Relaxed structures: P-62m TaN(10-10) on P-3m1 La2O3(0001)

6 cells of TaN(10-10) on 7 of La2O3(0001), with [1-21-9] along [5-4-10]; the film is strained by +3.2% and +0.0% in the plane and −0.9% along its normal. The learned potential PET-MAD placed the film on the substrate, for up to three pairs of terminations. DFT then relaxed up to 6 Å on each side of the interface, with the rest of the substrate held and the rest of the film rigid, and the same atoms of each slab alone.

The strained slab of P-62m TaN(10-10) alone (54 N and 54 Ta atoms), relaxed in r2SCAN+rVV10:
108
Lattice="-1.9621 10.1951 0 -7.8482 -6.7967 0 0 0 25.6" pbc="T T F"
Ta -5.355 -1.434 6.949
Ta -7.317 0.831 6.949
Ta -1.431 1.964 6.949
Ta -9.279 3.097 6.949
Ta -3.393 4.229 6.949
Ta -5.355 6.495 6.949
N -5.445 -3.496 7.041
N -7.407 -1.23 7.041
N -1.521 -0.098 7.041
N -3.483 2.168 7.041
N -5.445 4.434 7.041
N -1.521 7.832 7.041
N -7.409 -5.196 7.881
N -3.485 -1.798 7.881
N -5.447 0.468 7.881
N -7.409 2.733 7.881
N -1.523 3.866 7.881
N -3.485 6.132 7.881
Ta -7.229 -3.059 8.243
Ta -3.305 0.339 8.243
Ta -5.267 2.604 8.243
Ta -7.229 4.87 8.243
Ta -1.343 6.003 8.243
Ta -3.305 8.268 8.243
N -5.817 -3.815 9.725
Ta -4.277 -2.484 9.692
N -7.779 -1.549 9.725
N -1.893 -0.417 9.725
Ta -6.239 -0.218 9.692
Ta -0.353 0.914 9.692
N -3.855 1.849 9.725
Ta -8.201 2.047 9.692
Ta -2.314 3.18 9.692
N -5.817 4.114 9.725
Ta -4.277 5.446 9.692
N -1.893 7.513 9.725
Ta -7.229 -3.056 11.211
Ta -3.305 0.343 11.211
Ta -5.267 2.608 11.211
Ta -7.229 4.874 11.211
Ta -1.343 6.007 11.211
Ta -3.305 8.272 11.211
N -7.441 -5.219 11.455
N -3.517 -1.82 11.455
N -5.479 0.445 11.455
N -7.441 2.711 11.455
N -1.555 3.844 11.455
N -3.517 6.109 11.455
N -5.474 -3.52 12.417
N -7.436 -1.255 12.417
N -1.55 -0.122 12.417
N -3.511 2.143 12.417
N -5.474 4.409 12.417
N -1.55 7.807 12.417
Ta -5.27 -1.351 12.68
Ta -7.232 0.914 12.68
Ta -1.346 2.047 12.68
Ta -9.194 3.18 12.68
Ta -3.308 4.313 12.68
Ta -5.27 6.578 12.68
N -7.791 -5.521 14.183
Ta -6.266 -4.2 14.158
N -3.867 -2.122 14.183
Ta -8.227 -1.934 14.158
Ta -2.341 -0.801 14.158
N -5.829 0.143 14.183
Ta -4.303 1.464 14.158
N -7.791 2.409 14.183
N -1.905 3.542 14.183
Ta -6.265 3.73 14.158
N -3.867 5.807 14.183
Ta -2.341 7.128 14.158
Ta -5.283 -1.366 15.66
Ta -7.245 0.9 15.66
Ta -1.359 2.032 15.66
Ta -9.207 3.165 15.66
Ta -3.321 4.298 15.66
Ta -5.283 6.564 15.66
N -5.496 -3.533 15.877
N -7.458 -1.267 15.877
N -1.572 -0.135 15.877
N -3.534 2.131 15.877
N -5.496 4.396 15.877
N -1.572 7.795 15.877
N -7.482 -5.253 16.962
N -3.558 -1.855 16.962
N -5.52 0.411 16.962
N -7.482 2.677 16.962
N -1.596 3.809 16.962
N -3.558 6.075 16.962
Ta -7.2 -3.026 17.183
Ta -3.276 0.372 17.183
Ta -5.238 2.638 17.183
Ta -7.2 4.903 17.183
Ta -1.314 6.036 17.183
Ta -3.276 8.302 17.183
N -5.735 -3.743 18.51
N -7.697 -1.478 18.51
N -1.811 -0.345 18.51
N -3.773 1.921 18.51
N -5.735 4.186 18.51
N -1.811 7.585 18.51
Ta -4.313 -2.517 18.672
Ta -6.275 -0.251 18.672
Ta -0.389 0.882 18.672
Ta -8.237 2.015 18.672
Ta -2.351 3.147 18.672
Ta -4.313 5.413 18.672
